Relaxed crystal structures

Sc2Sn2O5 (R-3m), relaxed in r2SCAN+rVV10:
{"group": "R-3m", "cell": {"a": 3.483, "c": 34.787}, "sites": [["Sc", "6c", 0, 0, 0.372], ["Sn", "6c", 0, 0, 0.2103], ["O", "3a", 0, 0, 0], ["O", "6c", 0, 0, 0.2785], ["O", "6c", 0, 0, 0.4344]]}

Sc2Sn2O5 (P2/c), relaxed in r2SCAN+rVV10:
{"group": "P2/c", "cell": {"a": 9.595, "b": 5.305, "c": 5.594, "beta": 96.49}, "sites": [["Sc", "4g", 0.0858, 0.2508, 0.0422], ["Sn", "4g", 0.3351, 0.2582, 0.4728], ["O", "2e", 0, 0.5483, 0.25], ["O", "4g", 0.125, 0.1009, 0.4052], ["O", "4g", 0.2808, 0.3978, 0.1197]]}

Sc2Sn2O5 (P21/c), relaxed in r2SCAN+rVV10:
{"group": "P2_1/c", "cell": {"a": 35.85, "b": 5.346, "c": 5.514, "beta": 92.98}, "sites": [["Sc", "4e", 0.0777, 0.0009, 0.2765], ["Sc", "4e", 0.031, -0.0007, 0.7093], ["Sc", "4e", 0.1857, 0.4973, 0.7599], ["Sc", "4e", 0.1396, 0.5029, 0.1948], ["Sn", "4e", 0.2528, 0.5127, 0.1649], ["Sn", "4e", 0.3361, 0.5047, 0.6943], ["Sn", "4e", 0.3996, 0.4969, 0.2162], ["Sn", "4e", 0.4684, 0.5017, 0.7393], ["O", "4e", 0.0543, 0.2965, 0.4929], ["O", "4e", 0.0867, 0.8518, 0.6405], ["O", "4e", 0.0219, 0.8529, 0.3448], ["O", "4e", 0.1621, 0.7961, 0.9794], ["O", "4e", 0.1968, 0.3548, 0.1249], ["O", "4e", 0.1306, 0.3488, 0.8331], ["O", "4e", 0.2369, 0.6517, 0.818], ["O", "4e", 0.3666, 0.25, 0.4551], ["O", "4e", 0.3692, 0.7498, 0.4561], ["O", "4e", 0.4994, 0.25, 0.4998]]}

Sc2Sn2O5 (P-1), relaxed in r2SCAN+rVV10:
{"group": "P-1", "cell": {"a": 6.386, "b": 5.545, "c": 8.598, "alpha": 66.73, "beta": 99.18, "gamma": 89.63}, "sites": [["Sc", "1a", 0, 0, 0], ["Sc", "1d", 0.5, 0, 0], ["Sc", "2i", 0.2382, 0.4809, 0.0031], ["Sn", "2i", 0.2409, 0.5678, 0.3947], ["Sn", "2i", 0.7102, 0.0678, 0.3847], ["O", "2i", 0.021, 0.2532, 0.13], ["O", "2i", 0.5364, 0.2448, 0.1411], ["O", "2i", 0.2867, 0.738, 0.145], ["O", "2i", 0.7746, 0.7628, 0.1254], ["O", "2i", 0.5, 0.2499, 0.5006]]}

Sc2Sn2O5 (Pc), relaxed in r2SCAN+rVV10:
{"group": "Pc", "cell": {"a": 10.242, "b": 10.147, "c": 10.143, "beta": 90.42}, "sites": [["Sc", "2a", -0.0184, 0.9731, 0.2688], ["Sc", "2a", 0, 0.5245, 0.75], ["Sc", "2a", 0.9665, 0.2513, -0.0038], ["Sc", "2a", 0.0095, 0.7703, -0.0067], ["Sc", "2a", 0.2223, 0.2532, 0.2474], ["Sc", "2a", 0.2322, 0.2247, 0.7355], ["Sc", "2a", 0.2428, -0.0152, 0.9777], ["Sc", "2a", 0.2207, 0.5032, 0.0335], ["Sn", "2a", 0.4661, 0.0235, 0.2399], ["Sn", "2a", 0.4615, 0.4751, 0.7546], ["Sn", "2a", 0.441, 0.2511, 0.0021], ["Sn", "2a", 0.4941, 0.7608, 0.0043], ["Sn", "2a", 0.7636, 0.2397, 0.26], ["Sn", "2a", 0.7407, 0.2554, 0.7534], ["Sn", "2a", 0.7538, -0.0061, 0.0201], ["Sn", "2a", 0.7503, 0.4968, 0.9777], ["O", "2a", 0.3628, 0.1678, 0.3674], ["O", "2a", 0.3627, 0.3642, 0.6054], ["O", "2a", 0.3529, 0.3857, 0.1604], ["O", "2a", 0.3589, 0.1074, 0.8595], ["O", "2a", 0.3189, 0.619, 0.3818], ["O", "2a", 0.3125, 0.8685, 0.6119], ["O", "2a", 0.3795, 0.8882, 0.11], ["O", "2a", 0.0997, 0.8463, 0.3848], ["O", "2a", 0.1032, 0.6458, 0.6073], ["O", "2a", 0.0981, 0.6256, 0.1529], ["O", "2a", 0.1116, 0.8828, 0.8477], ["O", "2a", 0.137, 0.3914, 0.3796], ["O", "2a", 0.12, 0.0998, 0.6184], ["O", "2a", 0.872, 0.837, 0.1356], ["O", "2a", 0.8782, 0.6366, 0.8977], ["O", "2a", 0.8794, 0.6166, 0.3492], ["O", "2a", 0.8959, 0.883, 0.6329], ["O", "2a", 0.8561, 0.3985, 0.1242], ["O", "2a", 0.8283, 0.1359, 0.888], ["O", "2a", 0.8684, 0.1082, 0.3878]]}

Sc2Sn2O5 (P4bm), relaxed in r2SCAN+rVV10:
{"group": "P4bm", "cell": {"a": 10.136, "c": 10.087}, "sites": [["Sc", "2a", 0, 0, 0], ["Sc", "2b", 0.5, 0, 0.0426], ["Sc", "4c", 0.2297, 0.7297, 0.0175], ["Sc", "8d", 0.0211, 0.2391, 0.2218], ["Sn", "2a", 0, 0, 0.4729], ["Sn", "2b", 0.5, 0, 0.5005], ["Sn", "4c", 0.2633, 0.7633, 0.4843], ["Sn", "8d", 0.0225, 0.7524, 0.7509], ["O", "4c", 0.1056, 0.6056, 0.8853], ["O", "4c", 0.1156, 0.6156, 0.1665], ["O", "4c", 0.3625, 0.8625, 0.0957], ["O", "4c", 0.389, 0.889, 0.3704], ["O", "8d", 0.1078, 0.8629, 0.108], ["O", "8d", 0.1161, 0.849, 0.3681], ["O", "8d", 0.1246, 0.1525, 0.8545]]}

Sc2Sn2O5 (Pcca), relaxed in r2SCAN+rVV10:
{"group": "Pcca", "cell": {"a": 10.036, "b": 10.315, "c": 5.147}, "sites": [["Sc", "8f", 0.1273, 0.0995, 0.0306], ["Sn", "8f", 0.1411, 0.3615, 0.4487], ["O", "4c", 0, 0.2357, 0.25], ["O", "4c", 0, 0.9668, 0.25], ["O", "4d", 0.25, 0, 0.2875], ["O", "8f", 0.2039, 0.2561, 0.7683]]}

Sc2Sn2O5 (P21/c), relaxed in r2SCAN+rVV10:
{"group": "P2_1/c", "cell": {"a": 10.345, "b": 10.122, "c": 10.198, "beta": 90.23}, "sites": [["Sc", "4e", 0.0993, -0.0077, 0.8784], ["Sc", "4e", 0.0912, 0.4963, 0.8735], ["Sc", "4e", 0.1036, 0.2441, 0.5997], ["Sc", "4e", 0.0987, 0.7576, 0.1508], ["Sn", "4e", 0.3552, 0.0296, 0.6312], ["Sn", "4e", 0.3574, 0.969, 0.1164], ["Sn", "4e", 0.3655, 0.2394, 0.901], ["Sn", "4e", 0.362, 0.7609, 0.8482], ["O", "4e", 0.234, 0.1152, 0.4774], ["O", "4e", 0.236, 0.89, 0.2692], ["O", "4e", 0.2446, 0.1012, 0.0034], ["O", "4e", 0.238, 0.8953, 0.7439], ["O", "4e", 0.2662, 0.8161, 1.0153], ["O", "4e", 0.2778, 0.1935, 0.727], ["O", "4e", 0.0262, 0.3685, 0.734], ["O", "4e", 0.0336, 0.6246, 0.0145], ["O", "4e", -0.0107, 0.1245, 0.9839], ["O", "4e", 0.0263, 0.1168, 0.7359]]}

Sc2Sn2O5 (C2/c), relaxed in r2SCAN+rVV10:
{"group": "I2/a", "cell": {"a": 5.615, "b": 5.274, "c": 18.852, "beta": 97.89}, "sites": [["Sc", "8f", 0.0464, 0.2511, 0.0438], ["Sn", "8f", 0.4845, 0.2579, 0.1718], ["O", "4e", 0.25, 0.5495, 0], ["O", "8f", 0.4097, 0.1007, 0.0639], ["O", "8f", 0.1336, 0.4021, 0.1432]]}

Sc2Sn2O5 (P21/c), relaxed in r2SCAN+rVV10:
{"group": "P2_1/c", "cell": {"a": 18.89, "b": 5.267, "c": 5.633, "beta": 97.38}, "sites": [["Sc", "4e", 0.0593, 0.0037, 0.2211], ["Sc", "4e", 0.1472, 0.5015, 0.3125], ["Sn", "4e", 0.2752, 0.0098, 0.2447], ["Sn", "4e", 0.4304, 0.5138, 0.289], ["O", "4e", 0.042, 0.6516, 0.3593], ["O", "4e", 0.1022, 0.1998, 0.5182], ["O", "4e", 0.1679, 0.6469, 0.6766], ["O", "4e", 0.2454, 0.155, 0.8976], ["O", "4e", 0.4697, 0.6727, 0.6235]]}
